Relaxed structures: Ti2S3

One point defect at a time was put into Ti2S3: S vacancy; Ti vacancy (site 2 of 3); S interstitial. The perfect cell has 40 atoms. Its lattice was held, and the atoms relaxed.

Ti2S3 (P-31c), relaxed in PBEsol:
{"group": "P-31c", "cell": {"a": 5.823, "c": 11.494}, "sites": [["S", "12i", 0.0033, 0.332, 0.1278], ["Ti", "2b", 0, 0, 0], ["Ti", "2d", "1/3", "2/3", 0.75], ["Ti", "4f", "1/3", "2/3", 0.5008]]}

A neutral S vacancy in Ti2S3 (P-31c), 40-atom cell, relaxed in PBEsol:
39
Lattice="5.8231 0 0 -2.9116 5.043 0 0 0 22.9872" pbc="T T T"
S 1.975 3.263 1.483
S -1.074 4.949 1.478
Ti 0.13 3.538 2.942
S 3.955 0.098 4.316
S 0.984 1.715 4.277
S -1.894 3.392 4.278
Ti 0.068 0.034 5.76
Ti 2.929 1.747 5.772
Ti 0.039 3.408 5.78
S 1.957 0.028 7.232
S -0.918 1.71 7.227
S 1.974 3.437 7.238
Ti 2.937 1.716 8.628
S 3.905 0.002 10.032
S 0.957 1.692 10.026
S -1.925 3.409 10.036
Ti 0.005 0.017 11.498
Ti 2.912 1.699 11.488
Ti 0.009 3.375 11.508
S 1.926 0.029 12.965
S 4.845 1.666 12.961
S 1.964 3.383 12.97
Ti -0.013 3.36 14.366
S 3.869 0.005 15.771
S 0.945 1.639 15.764
S 3.83 3.354 15.761
Ti 2.878 1.667 17.243
Ti -0.034 3.337 17.22
Ti 2.876 5.023 17.232
S 4.832 1.653 18.694
S 1.899 3.367 18.707
S -1.025 4.994 18.701
Ti 2.846 1.644 20.091
S 3.932 0.024 21.524
S 0.842 1.623 21.496
S 3.929 3.227 21.547
Ti 2.666 1.579 22.924
Ti 0.113 3.498 22.918
Ti 2.986 4.812 22.904

A neutral Ti vacancy (site 2 of 3) in Ti2S3 (P-31c), 40-atom cell, relaxed in PBEsol:
{"group": "P312", "cell": {"a": 5.823, "c": 22.987}, "sites": [["S", "6l", 0.0033, 0.3321, 0.6893], ["S", "6l", 0.0044, 0.3332, 0.1881], ["S", "6l", 0.3317, 0.0027, 0.4385], ["S", "6l", 0.3337, 0.0003, 0.9381], ["Ti", "1d", "1/3", "2/3", 0.5], ["Ti", "2g", 0, 0, 0.1222], ["Ti", "2g", 0, 0, 0.3745], ["Ti", "2h", "1/3", "2/3", 0.1222], ["Ti", "2h", "1/3", "2/3", 0.375], ["Ti", "2i", "2/3", "1/3", 0.1241], ["Ti", "2i", "2/3", "1/3", 0.2493], ["Ti", "2i", "2/3", "1/3", 0.3741]]}

A neutral S interstitial in Ti2S3 (P-31c), 40-atom cell, relaxed in PBEsol:
41
Lattice="5.8231 0 0 -2.9116 5.043 0 0 0 22.9872" pbc="T T T"
S 1.952 0.028 1.385
S 4.87 1.646 1.374
S 2.014 3.369 1.381
Ti 0.042 3.352 2.727
S 3.881 3.312 4.042
S 3.948 0.009 4.085
S 0.97 1.597 4.05
Ti 2.837 1.686 5.487
Ti 0.059 3.37 5.508
Ti -2.823 4.903 5.533
S 4.833 1.546 6.816
S 1.973 0.015 7.002
S 1.955 3.315 7.048
Ti 2.927 1.689 8.627
S -0.984 2.797 8.629
S 3.85 0.035 10.207
S 1 1.701 10.253
S 3.759 3.413 10.442
Ti -0.076 0.147 11.722
Ti 0.041 3.409 11.749
Ti 2.879 1.613 11.769
S 1.87 0.041 13.206
S 4.81 1.705 13.214
S 1.985 3.415 13.172
Ti 0.014 3.403 14.529
S 3.926 0.06 15.875
S 1.001 1.676 15.871
S 3.861 3.394 15.882
Ti 0.021 0.026 17.327
Ti 2.928 1.706 17.335
Ti 0.019 3.387 17.321
S -0.911 1.699 18.779
S 1.948 3.42 18.783
S -0.976 5.035 18.78
Ti 2.937 1.695 20.122
S 0.961 1.679 21.463
S -1.895 3.403 21.464
S 1.025 5.019 21.461
Ti 0.034 0.004 22.916
Ti 2.942 1.682 22.908
Ti 0.032 3.364 22.923
